Relaxed structures from a DFT study of Ni(cyclo[CCHCHCHCH])(CH2CHCH2) adsorbed on Si-terminated NiSi2(111)

They can include metastable forms and reference structures, such as a clean host or a free molecule. Learned potentials proposed many of the starting structures, and made any amorphous part.

A slab (C8H9Ni37Si72), relaxed in rev-vdW-DF2 with the first 54 atoms held:
126
Lattice="11.5344 0 0 -5.7672 9.9891 0 0 0 30" pbc="T T F"
Si 0 2.22 6
Si 3.845 2.22 6
Si 7.69 2.22 6
Si -1.922 5.55 6
Si 1.922 5.55 6
Si 5.767 5.55 6
Si -3.845 8.879 6
Si 0 8.879 6
Si 3.845 8.879 6
Ni 1.922 1.11 6.785
Ni 5.767 1.11 6.785
Ni 9.612 1.11 6.785
Ni 0 4.44 6.785
Ni 3.845 4.44 6.785
Ni 7.69 4.44 6.785
Ni -1.922 7.769 6.785
Ni 1.922 7.769 6.785
Ni 5.767 7.769 6.785
Si 0 0 7.57
Si 3.845 0 7.57
Si 7.69 0 7.57
Si -1.922 3.33 7.57
Si 1.922 3.33 7.57
Si 5.767 3.33 7.57
Si -3.845 6.659 7.57
Si 0 6.659 7.57
Si 3.845 6.659 7.57
Si 1.922 1.11 9.139
Si 5.767 1.11 9.139
Si 9.612 1.11 9.139
Si 0 4.44 9.139
Si 3.845 4.44 9.139
Si 7.69 4.44 9.139
Si -1.922 7.769 9.139
Si 1.922 7.769 9.139
Si 5.767 7.769 9.139
Ni 0 0 9.924
Ni 3.845 0 9.924
Ni 7.69 0 9.924
Ni -1.922 3.33 9.924
Ni 1.922 3.33 9.924
Ni 5.767 3.33 9.924
Ni -3.845 6.659 9.924
Ni 0 6.659 9.924
Ni 3.845 6.659 9.924
Si 0 2.22 10.709
Si 3.845 2.22 10.709
Si 7.69 2.22 10.709
Si -1.922 5.55 10.709
Si 1.922 5.55 10.709
Si 5.767 5.55 10.709
Si -3.845 8.879 10.709
Si 0 8.879 10.709
Si 3.845 8.879 10.709
Si -1.881 3.303 12.274
Si 1.951 3.307 12.275
Si 5.801 3.312 12.284
Si -3.815 6.637 12.284
Si 0.027 6.636 12.276
Si 3.886 6.638 12.288
Si -5.729 9.977 12.277
Si -1.907 9.98 12.27
Si 1.958 9.975 12.276
Ni 7.737 2.199 13.05
Ni -1.884 5.514 13.049
Ni 1.951 5.515 13.046
Ni 0.01 8.874 13.022
Ni 3.897 8.874 13.045
Ni 0.041 2.199 13.089
Ni 3.87 2.207 13.06
Ni 5.807 5.524 13.067
Ni -3.818 8.86 13.064
Si 1.957 7.754 13.742
Si 5.802 1.1 13.829
Si -1.894 7.74 13.827
Si 1.968 1.081 13.892
Si 9.652 1.088 13.892
Si 0.038 4.418 13.89
Si 3.878 4.422 13.866
Si 7.732 4.41 13.871
Si 5.8 7.745 13.872
Si 7.763 2.184 15.447
Si -1.859 5.494 15.445
Si 1.978 5.513 15.448
Si 0.036 8.864 15.406
Si 0.076 2.177 15.486
Si 3.906 2.193 15.474
Si 5.835 5.508 15.483
Si -3.78 8.831 15.48
Si 3.918 8.855 15.458
Ni 1.979 7.757 15.953
Ni 5.844 1.101 16.102
Ni -1.858 7.697 16.098
Ni 2.01 1.055 16.194
Ni 9.672 1.07 16.208
Ni 0.07 4.411 16.209
Ni 3.899 4.42 16.161
Ni 7.757 4.396 16.175
Ni 5.817 7.721 16.166
Si -1.862 3.295 16.905
Si 2.002 3.287 16.931
Si 5.817 3.287 16.916
Si -3.778 6.629 16.916
Si 0.107 6.708 16.938
Si -5.69 9.937 16.925
Si 1.908 9.87 16.95
Si 3.83 6.646 16.957
Si -1.771 9.904 16.962
Ni 1.409 7.975 18.375
C 3.273 6.952 18.713
C -1.525 9.655 18.871
H 3.868 9.117 18.994
H -2.324 8.954 19.165
H 4.003 0.654 19.302
C 3.411 8.217 19.406
C -0.199 9.204 19.408
H 2.749 4.925 19.53
H 6.258 0.023 19.674
C 2.953 5.978 19.727
H -0.74 7.18 19.865
C 0.047 7.936 19.926
H 0.806 7.784 20.698
C 3.255 7.966 20.796
C 2.967 6.601 20.985
H 3.344 8.716 21.581
H 2.749 6.118 21.936

A slab (C8H9Ni37Si72), relaxed in rev-vdW-DF2 with the first 54 atoms held:
126
Lattice="11.5344 0 0 -5.7672 9.9891 0 0 0 30" pbc="T T F"
Si 0 2.22 6
Si 3.845 2.22 6
Si 7.69 2.22 6
Si -1.922 5.55 6
Si 1.922 5.55 6
Si 5.767 5.55 6
Si -3.845 8.879 6
Si 0 8.879 6
Si 3.845 8.879 6
Ni 1.922 1.11 6.785
Ni 5.767 1.11 6.785
Ni 9.612 1.11 6.785
Ni 0 4.44 6.785
Ni 3.845 4.44 6.785
Ni 7.69 4.44 6.785
Ni -1.922 7.769 6.785
Ni 1.922 7.769 6.785
Ni 5.767 7.769 6.785
Si 0 0 7.57
Si 3.845 0 7.57
Si 7.69 0 7.57
Si -1.922 3.33 7.57
Si 1.922 3.33 7.57
Si 5.767 3.33 7.57
Si -3.845 6.659 7.57
Si 0 6.659 7.57
Si 3.845 6.659 7.57
Si 1.922 1.11 9.139
Si 5.767 1.11 9.139
Si 9.612 1.11 9.139
Si 0 4.44 9.139
Si 3.845 4.44 9.139
Si 7.69 4.44 9.139
Si -1.922 7.769 9.139
Si 1.922 7.769 9.139
Si 5.767 7.769 9.139
Ni 0 0 9.924
Ni 3.845 0 9.924
Ni 7.69 0 9.924
Ni -1.922 3.33 9.924
Ni 1.922 3.33 9.924
Ni 5.767 3.33 9.924
Ni -3.845 6.659 9.924
Ni 0 6.659 9.924
Ni 3.845 6.659 9.924
Si 0 2.22 10.709
Si 3.845 2.22 10.709
Si 7.69 2.22 10.709
Si -1.922 5.55 10.709
Si 1.922 5.55 10.709
Si 5.767 5.55 10.709
Si -3.845 8.879 10.709
Si 0 8.879 10.709
Si 3.845 8.879 10.709
Si -1.89 3.313 12.271
Si 1.961 3.309 12.284
Si 5.791 3.305 12.283
Si -3.833 6.637 12.267
Si 0.05 6.649 12.272
Si 3.874 6.641 12.276
Si -5.741 9.972 12.271
Si -1.891 9.973 12.284
Si 1.959 9.976 12.272
Ni -1.888 5.552 13.015
Ni -3.825 8.845 13.048
Ni 0.03 2.201 13.059
Ni 3.879 2.199 13.093
Ni 7.728 2.204 13.057
Ni 1.97 5.525 13.085
Ni 5.782 5.522 13.084
Ni 0.047 8.864 13.063
Ni 3.879 8.86 13.052
Si 1.947 1.078 13.824
Si 9.65 1.076 13.849
Si 0.025 4.426 13.797
Si 7.732 4.43 13.792
Si -1.883 7.761 13.822
Si 5.817 1.092 13.857
Si 3.876 4.407 13.889
Si 1.974 7.749 13.879
Si 5.786 7.743 13.869
Si 7.78 2.183 15.444
Si -1.872 5.545 15.369
Si -3.816 8.834 15.418
Si 0.082 8.863 15.444
Si 3.903 8.856 15.449
Si 0.047 2.198 15.451
Si 3.899 2.154 15.51
Si 1.994 5.532 15.493
Si 5.776 5.499 15.476
Ni 1.955 1.036 16.104
Ni 0.025 4.449 16.065
Ni 7.763 4.433 16.058
Ni -1.862 7.771 16.122
Ni 5.857 1.079 16.162
Ni 9.68 1.083 16.164
Ni 3.862 4.351 16.2
Ni 2.011 7.74 16.196
Ni 5.789 7.711 16.184
Si -3.758 6.643 16.797
Si 0.024 6.644 16.82
Si -1.877 3.336 16.867
Si 1.898 3.268 16.89
Si 5.897 3.293 16.877
Si -5.716 9.936 16.888
Si -1.867 9.972 16.902
Si 1.996 9.959 16.911
Si 3.903 6.535 17.077
H 1.614 6.025 18.518
C 5.711 3.774 18.67
C 1.586 3.143 18.777
H 6.638 5.844 18.757
H 0.487 3.051 18.901
Ni 3.969 4.911 18.889
H 2.017 2.18 19.095
C 6.023 5.082 19.23
C 2.125 5.613 19.39
H 4.52 2.1 19.561
C 2.127 4.243 19.637
C 4.939 3.099 19.666
H 2.25 6.317 20.218
C 5.497 5.164 20.541
H 2.314 3.94 20.672
C 4.839 3.939 20.814
H 5.599 6.008 21.218
H 4.32 3.69 21.737

A slab (C8H9Ni37Si72), relaxed in rev-vdW-DF2 with the first 54 atoms held:
126
Lattice="11.5344 0 0 -5.7672 9.9891 0 0 0 30" pbc="T T F"
Si 0 2.22 6
Si 3.845 2.22 6
Si 7.69 2.22 6
Si -1.922 5.55 6
Si 1.922 5.55 6
Si 5.767 5.55 6
Si -3.845 8.879 6
Si 0 8.879 6
Si 3.845 8.879 6
Ni 1.922 1.11 6.785
Ni 5.767 1.11 6.785
Ni 9.612 1.11 6.785
Ni 0 4.44 6.785
Ni 3.845 4.44 6.785
Ni 7.69 4.44 6.785
Ni -1.922 7.769 6.785
Ni 1.922 7.769 6.785
Ni 5.767 7.769 6.785
Si 0 0 7.57
Si 3.845 0 7.57
Si 7.69 0 7.57
Si -1.922 3.33 7.57
Si 1.922 3.33 7.57
Si 5.767 3.33 7.57
Si -3.845 6.659 7.57
Si 0 6.659 7.57
Si 3.845 6.659 7.57
Si 1.922 1.11 9.139
Si 5.767 1.11 9.139
Si 9.612 1.11 9.139
Si 0 4.44 9.139
Si 3.845 4.44 9.139
Si 7.69 4.44 9.139
Si -1.922 7.769 9.139
Si 1.922 7.769 9.139
Si 5.767 7.769 9.139
Ni 0 0 9.924
Ni 3.845 0 9.924
Ni 7.69 0 9.924
Ni -1.922 3.33 9.924
Ni 1.922 3.33 9.924
Ni 5.767 3.33 9.924
Ni -3.845 6.659 9.924
Ni 0 6.659 9.924
Ni 3.845 6.659 9.924
Si 0 2.22 10.709
Si 3.845 2.22 10.709
Si 7.69 2.22 10.709
Si -1.922 5.55 10.709
Si 1.922 5.55 10.709
Si 5.767 5.55 10.709
Si -3.845 8.879 10.709
Si 0 8.879 10.709
Si 3.845 8.879 10.709
Si -1.89 3.31 12.28
Si 1.952 3.311 12.267
Si 5.804 3.315 12.268
Si -3.811 6.639 12.279
Si 0.027 6.64 12.28
Si 3.875 6.638 12.276
Si -5.738 9.967 12.283
Si -1.891 9.97 12.279
Si 1.955 9.969 12.283
Ni 0.041 2.203 13.05
Ni 3.882 2.21 13.042
Ni 7.719 2.204 13.057
Ni -1.891 5.524 13.062
Ni 1.953 5.522 13.056
Ni 5.801 5.528 13.062
Ni 3.877 8.849 13.059
Ni -3.81 8.859 13.059
Ni 0.033 8.861 13.062
Si 1.958 1.094 13.829
Si 5.801 1.093 13.833
Si 9.65 1.086 13.823
Si 1.954 7.742 13.845
Si 0.029 4.415 13.87
Si 3.88 4.421 13.857
Si 7.726 4.418 13.876
Si -1.887 7.74 13.86
Si 5.806 7.75 13.852
Si 3.899 2.197 15.417
Si 1.966 5.502 15.439
Si 0.042 2.181 15.46
Si 7.756 2.191 15.467
Si -1.872 5.511 15.466
Si 5.83 5.511 15.45
Si -3.79 8.845 15.464
Si 0.053 8.848 15.468
Si 3.898 8.819 15.473
Ni 9.665 1.041 16.069
Ni 1.985 1.087 16.105
Ni 5.811 1.092 16.111
Ni 1.963 7.708 16.132
Ni 5.826 7.726 16.144
Ni 0.035 4.398 16.174
Ni 3.901 4.411 16.163
Ni 7.756 4.405 16.189
Ni -1.869 7.735 16.164
Si 1.977 3.294 16.866
Si 5.817 3.291 16.882
Si -3.795 6.629 16.907
Si 0.05 6.617 16.897
Si 3.893 6.636 16.905
Si 1.979 9.943 16.926
Si -1.874 9.977 16.883
Si 9.654 3.223 17.032
Si -5.712 9.964 16.951
Ni 9.977 1.566 18.515
C 7.603 0.069 18.846
C 0.01 0.159 18.78
H 7.409 2.266 18.912
H 0.898 2.228 19.081
H 0.772 9.863 19.079
C 8.033 1.438 19.271
H 2.456 9.272 19.305
C 0.429 1.342 19.512
H 5.181 8.12 19.546
C 5.538 9.125 19.769
C 8.96 1.689 20.278
H 9.052 2.697 20.688
H 9.374 0.876 20.882
C 0.484 0.997 20.88
C 5.838 9.643 21.031
H 0.809 1.66 21.681
H 5.753 9.106 21.974

A slab (C8H9Ni37Si72), relaxed in rev-vdW-DF2 with the first 54 atoms held:
126
Lattice="11.5344 0 0 -5.7672 9.9891 0 0 0 30" pbc="T T F"
Si 0 2.22 6
Si 3.845 2.22 6
Si 7.69 2.22 6
Si -1.922 5.55 6
Si 1.922 5.55 6
Si 5.767 5.55 6
Si -3.845 8.879 6
Si 0 8.879 6
Si 3.845 8.879 6
Ni 1.922 1.11 6.785
Ni 5.767 1.11 6.785
Ni 9.612 1.11 6.785
Ni 0 4.44 6.785
Ni 3.845 4.44 6.785
Ni 7.69 4.44 6.785
Ni -1.922 7.769 6.785
Ni 1.922 7.769 6.785
Ni 5.767 7.769 6.785
Si 0 0 7.57
Si 3.845 0 7.57
Si 7.69 0 7.57
Si -1.922 3.33 7.57
Si 1.922 3.33 7.57
Si 5.767 3.33 7.57
Si -3.845 6.659 7.57
Si 0 6.659 7.57
Si 3.845 6.659 7.57
Si 1.922 1.11 9.139
Si 5.767 1.11 9.139
Si 9.612 1.11 9.139
Si 0 4.44 9.139
Si 3.845 4.44 9.139
Si 7.69 4.44 9.139
Si -1.922 7.769 9.139
Si 1.922 7.769 9.139
Si 5.767 7.769 9.139
Ni 0 0 9.924
Ni 3.845 0 9.924
Ni 7.69 0 9.924
Ni -1.922 3.33 9.924
Ni 1.922 3.33 9.924
Ni 5.767 3.33 9.924
Ni -3.845 6.659 9.924
Ni 0 6.659 9.924
Ni 3.845 6.659 9.924
Si 0 2.22 10.709
Si 3.845 2.22 10.709
Si 7.69 2.22 10.709
Si -1.922 5.55 10.709
Si 1.922 5.55 10.709
Si 5.767 5.55 10.709
Si -3.845 8.879 10.709
Si 0 8.879 10.709
Si 3.845 8.879 10.709
Si -1.889 3.309 12.271
Si 1.955 3.315 12.271
Si 5.789 3.326 12.267
Si -3.811 6.649 12.284
Si 0.035 6.635 12.271
Si 3.878 6.643 12.275
Si -5.726 9.967 12.283
Si -1.892 9.968 12.285
Si 1.961 9.952 12.269
Ni 7.705 2.19 13.012
Ni 0.037 2.203 13.057
Ni 3.882 2.213 13.055
Ni -1.886 5.524 13.056
Ni 1.961 5.531 13.054
Ni 5.798 5.546 13.082
Ni 0.045 8.849 13.059
Ni -3.811 8.858 13.1
Ni 3.893 8.85 13.084
Si 1.962 1.103 13.843
Si 5.798 1.08 13.825
Si 9.639 1.096 13.787
Si 0.055 4.423 13.848
Si 7.722 4.406 13.787
Si -1.874 7.739 13.845
Si 3.878 4.431 13.87
Si 1.972 7.735 13.881
Si 5.809 7.752 13.884
Si 0.055 2.197 15.45
Si 3.901 2.21 15.428
Si 7.723 2.184 15.366
Si -1.831 5.488 15.438
Si 0.072 8.821 15.437
Si 1.982 5.514 15.453
Si 5.811 5.557 15.473
Si 3.915 8.833 15.493
Si -3.754 8.86 15.515
Ni 9.627 1.097 16.046
Ni 2.006 1.11 16.138
Ni 5.807 1.061 16.125
Ni 7.739 4.382 16.051
Ni -1.83 7.713 16.142
Ni 0.07 4.397 16.166
Ni 3.907 4.436 16.185
Ni 2.007 7.71 16.201
Ni 5.851 7.787 16.195
Si 5.834 3.271 16.814
Si -3.733 6.57 16.826
Si 1.958 9.978 16.813
Si 0.061 0.069 16.905
Si -1.898 3.293 16.863
Si 1.996 3.31 16.898
Si 0.074 6.617 16.909
Si -1.864 9.947 16.901
Si 3.971 6.646 17.087
H 3.578 9.137 18.257
C 7.297 6.575 18.609
C 11.174 0.204 18.788
H 10.749 1.216 18.937
H 6.14 4.641 18.875
Ni 5.294 7.317 18.944
C 4.375 9.13 19.01
C 6.435 5.609 19.273
H -3.428 8.532 19.339
H 0.527 0.101 19.427
C -4.024 7.643 19.54
H 3.07 7.909 20.196
C 4.043 8.404 20.152
C 6.122 6.101 20.555
C 6.803 7.356 20.719
H 4.536 8.575 21.109
H 5.52 5.597 21.307
H 6.758 7.991 21.602

A slab (C8H9Ni37Si72), relaxed in rev-vdW-DF2 with the first 54 atoms held:
126
Lattice="11.5344 0 0 -5.7672 9.9891 0 0 0 30" pbc="T T F"
Si 0 2.22 6
Si 3.845 2.22 6
Si 7.69 2.22 6
Si -1.922 5.55 6
Si 1.922 5.55 6
Si 5.767 5.55 6
Si -3.845 8.879 6
Si 0 8.879 6
Si 3.845 8.879 6
Ni 1.922 1.11 6.785
Ni 5.767 1.11 6.785
Ni 9.612 1.11 6.785
Ni 0 4.44 6.785
Ni 3.845 4.44 6.785
Ni 7.69 4.44 6.785
Ni -1.922 7.769 6.785
Ni 1.922 7.769 6.785
Ni 5.767 7.769 6.785
Si 0 0 7.57
Si 3.845 0 7.57
Si 7.69 0 7.57
Si -1.922 3.33 7.57
Si 1.922 3.33 7.57
Si 5.767 3.33 7.57
Si -3.845 6.659 7.57
Si 0 6.659 7.57
Si 3.845 6.659 7.57
Si 1.922 1.11 9.139
Si 5.767 1.11 9.139
Si 9.612 1.11 9.139
Si 0 4.44 9.139
Si 3.845 4.44 9.139
Si 7.69 4.44 9.139
Si -1.922 7.769 9.139
Si 1.922 7.769 9.139
Si 5.767 7.769 9.139
Ni 0 0 9.924
Ni 3.845 0 9.924
Ni 7.69 0 9.924
Ni -1.922 3.33 9.924
Ni 1.922 3.33 9.924
Ni 5.767 3.33 9.924
Ni -3.845 6.659 9.924
Ni 0 6.659 9.924
Ni 3.845 6.659 9.924
Si 0 2.22 10.709
Si 3.845 2.22 10.709
Si 7.69 2.22 10.709
Si -1.922 5.55 10.709
Si 1.922 5.55 10.709
Si 5.767 5.55 10.709
Si -3.845 8.879 10.709
Si 0 8.879 10.709
Si 3.845 8.879 10.709
Si -1.891 3.312 12.279
Si 1.952 3.301 12.269
Si 5.806 3.308 12.278
Si -3.813 6.646 12.285
Si 0.026 6.644 12.273
Si 3.879 6.642 12.274
Si -5.75 9.974 12.28
Si -1.89 9.97 12.27
Si 1.955 9.97 12.278
Ni 1.95 5.525 13.011
Ni 0.036 2.204 13.072
Ni 3.876 2.191 13.056
Ni 7.726 2.198 13.06
Ni -1.88 5.533 13.069
Ni 5.8 5.533 13.065
Ni 3.866 8.846 13.076
Ni -3.817 8.876 13.057
Ni 0.035 8.857 13.064
Si 3.879 4.416 13.822
Si -1.892 7.756 13.837
Si 5.8 7.752 13.847
Si 1.956 1.097 13.883
Si 5.809 1.087 13.853
Si 9.644 1.085 13.858
Si 0.04 4.423 13.858
Si 7.732 4.415 13.851
Si 1.948 7.735 13.868
Si 1.995 5.507 15.35
Si 3.91 2.167 15.433
Si -3.805 8.878 15.436
Si 0.056 2.201 15.467
Si 7.758 2.185 15.451
Si -1.85 5.536 15.475
Si 5.842 5.518 15.458
Si 0.055 8.839 15.471
Si 3.873 8.836 15.483
Ni 3.906 4.391 16.097
Ni -1.904 7.773 16.111
Ni 5.835 7.756 16.131
Ni 1.976 1.092 16.211
Ni 5.836 1.075 16.157
Ni 9.67 1.075 16.16
Ni 0.097 4.434 16.151
Ni 7.766 4.411 16.155
Ni 1.95 7.681 16.16
Si -1.85 3.304 16.906
Si 2.02 3.275 16.918
Si 5.835 3.295 16.875
Si -3.796 6.645 16.908
Si 3.976 6.626 16.933
Si 1.973 9.921 16.923
Si -5.719 9.95 16.916
Si -1.864 9.962 16.898
Si -0.028 6.658 17.025
Ni 2.049 5.436 17.786
C 3.707 6.408 18.741
C -0.421 6.568 18.914
H -1.335 5.96 19.025
H 0.283 3.864 19.205
H 2.986 8.509 19.205
H 4.773 4.488 19.285
H -0.607 7.578 19.31
C 1.06 4.574 19.499
C 0.801 5.938 19.491
C 3.507 7.614 19.547
C 4.458 5.486 19.584
H 1.478 6.593 20.043
H 1.88 4.186 20.104
C 4.695 6.102 20.793
C 4.115 7.426 20.764
H 5.244 5.673 21.63
H 4.167 8.154 21.573

A slab (C8H9Ni37Si72), relaxed in rev-vdW-DF2 with the first 54 atoms held:
126
Lattice="11.5344 0 0 -5.7672 9.9891 0 0 0 30" pbc="T T F"
Si 0 2.22 6
Si 3.845 2.22 6
Si 7.69 2.22 6
Si -1.922 5.55 6
Si 1.922 5.55 6
Si 5.767 5.55 6
Si -3.845 8.879 6
Si 0 8.879 6
Si 3.845 8.879 6
Ni 1.922 1.11 6.785
Ni 5.767 1.11 6.785
Ni 9.612 1.11 6.785
Ni 0 4.44 6.785
Ni 3.845 4.44 6.785
Ni 7.69 4.44 6.785
Ni -1.922 7.769 6.785
Ni 1.922 7.769 6.785
Ni 5.767 7.769 6.785
Si 0 0 7.57
Si 3.845 0 7.57
Si 7.69 0 7.57
Si -1.922 3.33 7.57
Si 1.922 3.33 7.57
Si 5.767 3.33 7.57
Si -3.845 6.659 7.57
Si 0 6.659 7.57
Si 3.845 6.659 7.57
Si 1.922 1.11 9.139
Si 5.767 1.11 9.139
Si 9.612 1.11 9.139
Si 0 4.44 9.139
Si 3.845 4.44 9.139
Si 7.69 4.44 9.139
Si -1.922 7.769 9.139
Si 1.922 7.769 9.139
Si 5.767 7.769 9.139
Ni 0 0 9.924
Ni 3.845 0 9.924
Ni 7.69 0 9.924
Ni -1.922 3.33 9.924
Ni 1.922 3.33 9.924
Ni 5.767 3.33 9.924
Ni -3.845 6.659 9.924
Ni 0 6.659 9.924
Ni 3.845 6.659 9.924
Si 0 2.22 10.709
Si 3.845 2.22 10.709
Si 7.69 2.22 10.709
Si -1.922 5.55 10.709
Si 1.922 5.55 10.709
Si 5.767 5.55 10.709
Si -3.845 8.879 10.709
Si 0 8.879 10.709
Si 3.845 8.879 10.709
Si -1.903 3.303 12.281
Si 1.948 3.309 12.277
Si 5.798 3.306 12.29
Si -3.814 6.643 12.274
Si 3.89 6.64 12.275
Si 0.031 6.655 12.274
Si -1.901 9.975 12.278
Si 1.952 9.972 12.285
Si 5.778 9.958 12.27
Ni 0.018 2.178 13.045
Ni 1.962 5.55 13.027
Ni -3.834 8.861 13.035
Ni 3.864 2.201 13.054
Ni 7.723 2.198 13.082
Ni -1.89 5.532 13.051
Ni 5.825 5.531 13.073
Ni 3.866 8.843 13.08
Ni 0.029 8.87 13.054
Si 0.044 4.414 13.741
Si 1.949 1.075 13.85
Si 3.887 4.43 13.817
Si -1.904 7.761 13.816
Si 5.791 1.094 13.866
Si 9.641 1.074 13.872
Si 7.737 4.41 13.871
Si 1.933 7.748 13.885
Si 5.801 7.744 13.884
Si 0.037 2.158 15.443
Si 3.86 2.179 15.45
Si -1.852 5.526 15.44
Si 1.986 5.528 15.422
Si -3.825 8.856 15.429
Si 7.733 2.159 15.507
Si 5.876 5.508 15.482
Si 3.866 8.813 15.47
Si 0.021 8.855 15.468
Ni 0.098 4.389 15.966
Ni 3.915 4.424 16.087
Ni 7.822 4.372 16.147
Ni -1.922 7.763 16.081
Ni 9.65 1.034 16.174
Ni 1.953 1.067 16.159
Ni 5.787 1.088 16.163
Ni 1.905 7.719 16.199
Ni 5.823 7.717 16.196
Si -1.776 3.291 16.922
Si 1.986 3.325 16.863
Si 5.781 3.301 16.903
Si -0.073 6.55 16.927
Si 3.847 6.619 16.876
Si -5.719 9.938 16.903
Si -1.896 9.943 16.908
Si 1.935 9.942 16.937
Si -3.73 6.598 17.032
Ni 7.928 5.013 18.631
C -1.224 3.638 18.735
C 6.16 3.783 18.665
C -0.574 6.143 18.745
H -0.134 3.45 18.807
H 5.17 5.795 18.913
C -1.62 5.072 19.081
H 0.38 5.834 19.223
H -0.862 7.106 19.2
H 7.578 2.155 19.297
C 5.888 5.063 19.273
H 9.801 2.918 19.393
C 7.155 3.14 19.484
H -1.77 5.171 20.168
C 6.716 5.215 20.41
C 7.502 4.022 20.531
H 6.726 6.062 21.092
H 8.247 3.831 21.302
